Relaxed point defects in Fe7Co4Ga (P-1)

Each is one defect in a periodic cell, named by the atoms that it adds and removes. Nearby atoms may have rearranged, and its site needn't be the most stable one. Unless it was free, the lattice is the bulk crystal's, which may come from another functional.

One Fe vacancy (Co28Fe48Ga7, net moment 181.9 μB), relaxed in r2SCAN:
83
Lattice="-8.13 0.5855 6.0818 -3.0326 9.7584 0.0591 -6.9068 -5.4687 -6.0641" pbc="T T T"
Co -7.768 -3.662 -3.973
Fe -9.862 -2.426 -3.992
Fe -5.155 -2.439 -4.031
Fe -7.35 -1.214 -4.006
Co -9.488 0.014 -4.003
Co -11.634 1.228 -3.986
Co -6.92 1.208 -3.979
Fe -11.201 3.687 -4.012
Co -8.651 4.881 -3.999
Fe -9.011 2.448 -3.94
Co -3.877 -1.806 -2.059
Fe -11.227 -3.048 -2.032
Fe -6.497 -3.043 -2.041
Co -8.599 -1.801 -2.032
Co -10.758 -0.611 -1.989
Co -6.025 -0.61 -2.004
Fe -12.902 0.617 -1.996
Fe -8.167 0.625 -1.997
Fe -3.439 0.628 -2.013
Fe -10.382 1.83 -2.006
Fe -5.642 1.836 -2.017
Co -12.474 3.076 -2.015
Co -7.742 3.077 -2.01
Co -14.643 4.268 -1.951
Co -9.908 4.266 -1.971
Co -5.173 4.28 -1.977
Fe -12.053 5.499 -1.965
Fe -7.327 5.502 -1.999
Ga -14.643 -2.654 0.033
Ga -9.881 -2.448 0.015
Fe -12.068 -1.207 -0.01
Fe -7.342 -1.206 -0.023
Fe -14.209 -0.045 0.035
Fe -9.461 -0.003 0.032
Fe -4.728 0.01 0.015
Fe -2.058 1.151 0.049
Ga -13.783 2.426 0.044
Ga -9.035 2.438 0.038
Ga -4.286 2.449 0.033
Fe -1.732 3.65 -0.015
Fe -16.012 3.725 0.028
Fe -11.225 3.667 0.01
Fe -6.482 3.677 0.001
Fe -8.608 4.878 0.045
Fe -3.86 4.92 0.042
Ga -3.427 7.529 0.044
Fe -5.675 8.54 0.013
Fe -12.394 -3.665 0.064
Fe -16.337 1.226 0.092
Fe -11.588 1.199 0.076
Fe -6.845 1.208 0.067
Fe -13.342 4.865 0.062
Fe -10.728 6.081 0.099
Fe -6.001 6.082 0.087
Ga -8.188 7.323 0.062
Fe -6.017 -0.624 2.041
Co -8.161 0.609 2.048
Co -3.427 0.607 2.027
Fe -10.742 -0.627 2.076
Co -12.897 0.596 2.054
Co -10.327 1.798 2.087
Co -5.595 1.799 2.092
Fe -12.428 3.039 2.094
Fe -7.688 3.046 2.083
Fe -14.631 4.247 2.09
Fe -9.903 4.251 2.073
Fe -5.168 4.258 2.073
Co -12.045 5.485 2.08
Co -7.312 5.486 2.066
Co -14.192 6.681 2.136
Co -9.471 6.676 2.109
Fe -11.573 7.919 2.117
Fe -6.842 7.923 2.109
Fe -9.058 2.428 4.017
Co -9.418 -0.006 4.076
Fe -6.868 1.188 4.089
Co -6.436 3.647 4.063
Co -11.15 3.667 4.055
Co -8.581 4.861 4.08
Fe -10.719 6.089 4.083
Fe -12.915 7.314 4.108
Fe -8.207 7.301 4.069
Co -10.302 8.537 4.05

One Co vacancy (Co27Fe49Ga7, net moment 182.4 μB), relaxed in r2SCAN:
83
Lattice="-8.13 0.5855 6.0818 -3.0326 9.7584 0.0591 -6.9068 -5.4687 -6.0641" pbc="T T T"
Co -7.782 -3.657 -3.975
Fe -9.869 -2.424 -3.991
Fe -5.147 -2.435 -4.029
Fe -7.347 -1.219 -4.004
Co -9.485 0.007 -4.002
Co -11.628 1.224 -3.984
Co -6.912 1.2 -3.976
Fe -11.198 3.677 -4.008
Fe -8.705 4.87 -4.034
Fe -9.011 2.416 -3.939
Co -3.87 -1.809 -2.054
Fe -6.484 -3.052 -2.047
Fe -11.221 -3.05 -2.033
Co -8.594 -1.806 -2.031
Co -10.753 -0.614 -1.987
Co -6.019 -0.615 -2.002
Fe -12.897 0.614 -1.994
Fe -8.161 0.619 -1.995
Fe -3.431 0.624 -2.012
Fe -10.378 1.823 -2.001
Fe -5.636 1.83 -2.015
Co -12.47 3.072 -2.01
Co -7.737 3.075 -2.011
Co -9.902 4.26 -1.971
Co -5.165 4.276 -1.974
Fe -12.047 5.495 -1.964
Fe -7.311 5.505 -1.983
Co -14.637 4.265 -1.949
Fe -12.373 -3.657 0.049
Ga -14.631 -2.643 0.034
Ga -9.877 -2.452 0.018
Fe -12.061 -1.206 -0.01
Fe -7.336 -1.211 -0.022
Fe -14.202 -0.045 0.038
Fe -9.455 -0.006 0.035
Fe -4.721 0.005 0.018
Ga -13.779 2.424 0.048
Ga -9.029 2.435 0.039
Ga -4.279 2.443 0.033
Fe -1.73 3.647 -0.011
Fe -16.001 3.724 0.038
Fe -11.221 3.663 0.016
Fe -6.476 3.67 0.002
Fe -8.601 4.873 0.046
Fe -3.856 4.918 0.042
Ga -3.418 7.536 0.045
Fe -5.669 8.537 0.015
Fe -2.045 1.146 0.054
Fe -16.332 1.22 0.094
Fe -11.582 1.196 0.079
Fe -6.839 1.203 0.069
Fe -13.333 4.861 0.064
Fe -10.722 6.076 0.1
Fe -5.997 6.077 0.087
Ga -8.184 7.318 0.062
Fe -6.012 -0.627 2.044
Co -3.423 0.605 2.029
Fe -10.737 -0.631 2.078
Co -12.89 0.592 2.057
Co -8.156 0.605 2.051
Co -10.32 1.794 2.089
Co -5.592 1.795 2.093
Fe -12.423 3.037 2.098
Fe -7.682 3.041 2.085
Fe -14.623 4.239 2.095
Fe -9.897 4.248 2.075
Fe -5.164 4.255 2.073
Co -12.039 5.483 2.083
Co -7.306 5.482 2.068
Co -14.195 6.672 2.138
Co -9.464 6.673 2.11
Fe -11.567 7.914 2.12
Fe -6.838 7.919 2.111
Fe -9.053 2.425 4.019
Co -9.412 -0.01 4.077
Fe -6.865 1.185 4.099
Co -6.428 3.645 4.062
Co -11.143 3.664 4.057
Co -8.574 4.857 4.084
Fe -10.712 6.086 4.084
Fe -12.903 7.313 4.111
Fe -8.202 7.298 4.072
Co -10.293 8.534 4.053

One Ga vacancy (Co28Fe49Ga6, net moment 185.1 μB), relaxed in r2SCAN:
83
Lattice="-8.13 0.5855 6.0818 -3.0326 9.7584 0.0591 -6.9068 -5.4687 -6.0641" pbc="T T T"
Co -7.74 -3.632 -4.047
Fe -9.863 -2.425 -3.992
Fe -5.149 -2.429 -4.007
Fe -7.32 -1.187 -4.047
Co -9.482 0.018 -4.016
Fe -9.014 2.456 -3.969
Fe -11.228 3.676 -3.967
Co -8.643 4.899 -3.986
Co -11.655 1.21 -3.949
Co -6.92 1.226 -3.948
Co -3.866 -1.803 -2.052
Fe -11.235 -3.041 -2.031
Fe -6.506 -3.045 -2.049
Co -8.595 -1.8 -2.049
Co -10.766 -0.61 -1.988
Co -6.026 -0.61 -2.011
Fe -8.173 0.623 -1.999
Fe -3.448 0.623 -2.04
Fe -10.381 1.834 -2.009
Fe -5.649 1.84 -2.018
Co -12.496 3.059 -1.977
Co -7.753 3.082 -2.009
Co -14.641 4.275 -1.961
Co -9.911 4.275 -1.971
Co -5.176 4.272 -1.979
Fe -12.057 5.498 -1.969
Fe -7.323 5.509 -1.982
Fe -12.933 0.593 -1.94
Fe -15.023 -4.847 0.02
Ga -9.9 -2.45 0.008
Fe -14.591 -2.326 0.023
Fe -12.129 -1.156 -0.008
Fe -7.343 -1.21 -0.028
Fe -9.46 -0.01 0.028
Fe -4.727 0.001 0.007
Fe -2.122 1.202 0.05
Ga -9.033 2.434 0.04
Ga -4.307 2.447 0.025
Fe -15.923 3.65 0.024
Fe -1.756 3.646 -0.023
Fe -11.22 3.676 0.014
Fe -6.495 3.674 0.001
Fe -3.876 4.89 0.042
Fe -5.638 8.55 0.017
Fe -12.463 -3.642 0.05
Fe -16.232 1.137 0.091
Fe -11.541 1.222 0.092
Fe -6.846 1.204 0.066
Ga -13.794 2.232 0.057
Fe -13.361 4.838 0.057
Fe -8.612 4.88 0.054
Fe -10.737 6.081 0.097
Fe -5.994 6.087 0.088
Ga -8.185 7.319 0.058
Ga -3.432 7.332 0.055
Fe -6.02 -0.626 2.036
Co -12.903 0.592 2.04
Co -8.165 0.607 2.047
Co -3.429 0.61 2.029
Fe -10.754 -0.63 2.055
Co -10.308 1.806 2.105
Co -5.592 1.802 2.077
Fe -12.436 3.031 2.075
Fe -7.69 3.044 2.086
Fe -14.635 4.257 2.098
Fe -9.893 4.255 2.099
Fe -5.168 4.257 2.063
Co -12.05 5.479 2.076
Co -7.311 5.485 2.077
Co -14.205 6.678 2.123
Co -9.476 6.68 2.106
Fe -11.579 7.92 2.117
Fe -6.836 7.925 2.106
Fe -6.841 1.208 4.049
Co -11.154 3.661 4.047
Fe -8.21 7.31 4.038
Co -9.423 -0.014 4.068
Fe -9.025 2.442 4.084
Co -6.448 3.651 4.06
Co -8.573 4.875 4.093
Fe -10.716 6.091 4.091
Fe -12.924 7.301 4.088
Co -10.301 8.544 4.075
